Relaxed structures: PtGe on AlAs(001)

The contact is strained to fit the semiconductor's face, in one or more orientations, and the learned potential PET-MAD chose the terminations. DFT then relaxed each cell, with the semiconductor's middle held.

A periodic cell with two interfaces (Al37As32Ge24Pt31), relaxed in r2SCAN:
124
Lattice="4.0138 4.0138 0 -8.0275 8.0275 0 1.3634 -1.6639 38.4342" pbc="T T T"
As 0 2.007 0
As -4.014 6.021 0
As 0 6.021 0
As -4.014 10.034 0
Al -2.007 2.007 1.419
Al 2.007 2.007 1.419
Al -6.021 6.021 1.419
Al -2.007 6.021 1.419
As -2.007 4.014 2.838
As 2.007 4.014 2.838
As -6.021 8.027 2.838
As -2.007 8.027 2.838
Al 0 0 4.257
Al -4.014 4.014 4.257
Al 0 4.014 4.257
Al -4.014 8.027 4.257
As -0.012 2.018 5.702
As -4.02 6.014 5.665
As 0.034 6.001 5.682
As -4.021 10.05 5.671
Al 2.01 2.061 7.109
Al -6.03 6.034 7.092
Al -1.994 5.966 7.055
Al -2.002 1.988 7.173
As -2.035 7.978 8.411
As -5.976 8.079 8.491
As -2.067 4.023 8.562
As 2.07 3.998 8.646
Al -4.152 4.093 9.939
Al -3.97 7.989 9.925
Al 0.159 -0.038 10.039
Al -0.038 4.011 9.96
As -0.248 6.083 11.267
As -3.182 9.927 11.318
As 0.027 2.019 11.429
As -4.641 6.06 11.452
Al -2.193 2.145 12.544
Al -1.416 5.886 13.495
Al -3.859 8.874 13.522
Al 1.086 2.943 13.57
Pt -4.039 6.342 13.946
Pt 1.669 0.636 14.382
Pt -1.294 3.529 14.391
Pt 0.976 5.202 14.679
Pt 3.339 2.847 14.791
Pt -1.865 7.977 14.823
Ge -3.486 4.058 15.286
Ge -6.172 6.412 15.303
Ge -0.57 1.284 15.442
Ge -3.238 6.806 16.441
Ge 2.282 1.533 16.627
Ge -0.385 4.216 16.645
Pt -0.469 6.737 17.198
Pt 2.161 4.102 17.281
Pt -3.224 9.399 17.286
Pt 0.164 2.085 17.906
Pt -2.553 4.81 17.852
Pt -5.237 7.43 17.873
Ge -1.105 8.826 18.533
Ge 4.249 3.486 18.57
Ge 1.562 6.198 18.557
Ge 1.403 3.34 19.65
Ge -1.277 5.997 19.614
Ge -3.961 8.66 19.656
Pt 1.479 0.742 20.275
Pt -1.206 3.443 20.261
Pt -3.914 6.112 20.257
Pt 3.485 2.74 20.973
Pt 0.831 5.401 20.974
Pt -1.837 8.064 20.961
Ge -0.619 1.321 21.603
Ge -3.284 4.019 21.574
Ge -5.971 6.683 21.585
Ge 2.205 1.488 22.685
Ge -0.448 4.152 22.685
Ge -3.12 6.828 22.669
Pt -0.498 6.727 23.284
Pt -3.211 9.447 23.306
Pt 2.175 4.059 23.367
Pt 0.136 2.09 24.024
Pt -2.542 4.739 23.966
Pt -5.238 7.406 23.965
Ge 1.546 6.128 24.646
Ge -1.123 8.807 24.609
Ge 4.259 3.542 24.748
Ge -4.045 8.789 25.623
Ge -1.322 5.969 25.743
Ge 1.341 3.224 25.887
Pt -4.011 6.15 26.328
Pt -1.222 3.411 26.361
Pt 1.603 0.648 26.567
Pt -2.051 8.113 26.933
Pt 0.876 5.412 27.011
Pt 3.493 2.812 27.203
Al -3.386 4.128 27.597
Al -0.606 1.295 27.725
Al -6.099 6.44 27.712
Al -4.225 8.414 28.445
Al -0.854 4.304 28.646
Pt -2.555 6.233 28.955
As -0.104 6.536 29.324
As 3.404 2.422 29.804
As -4.917 6.445 29.861
As -0.555 2.303 29.981
Al 1.457 2.341 31.282
Al -2.796 6.333 31.326
Al 1.42 6.324 31.298
Al -2.775 10.436 31.383
As -2.66 4.333 32.732
As 1.359 4.338 32.742
As -2.654 8.36 32.727
As 1.369 0.383 32.791
Al -0.644 4.357 34.177
Al 3.37 4.357 34.177
Al -4.657 8.37 34.177
Al -0.644 8.37 34.177
As -0.644 2.35 35.596
As 3.37 2.35 35.596
As -4.657 6.364 35.596
As -0.644 6.364 35.596
Al 1.363 2.35 37.015
Al -2.65 6.364 37.015
Al 1.363 6.364 37.015
Al -2.65 10.377 37.015
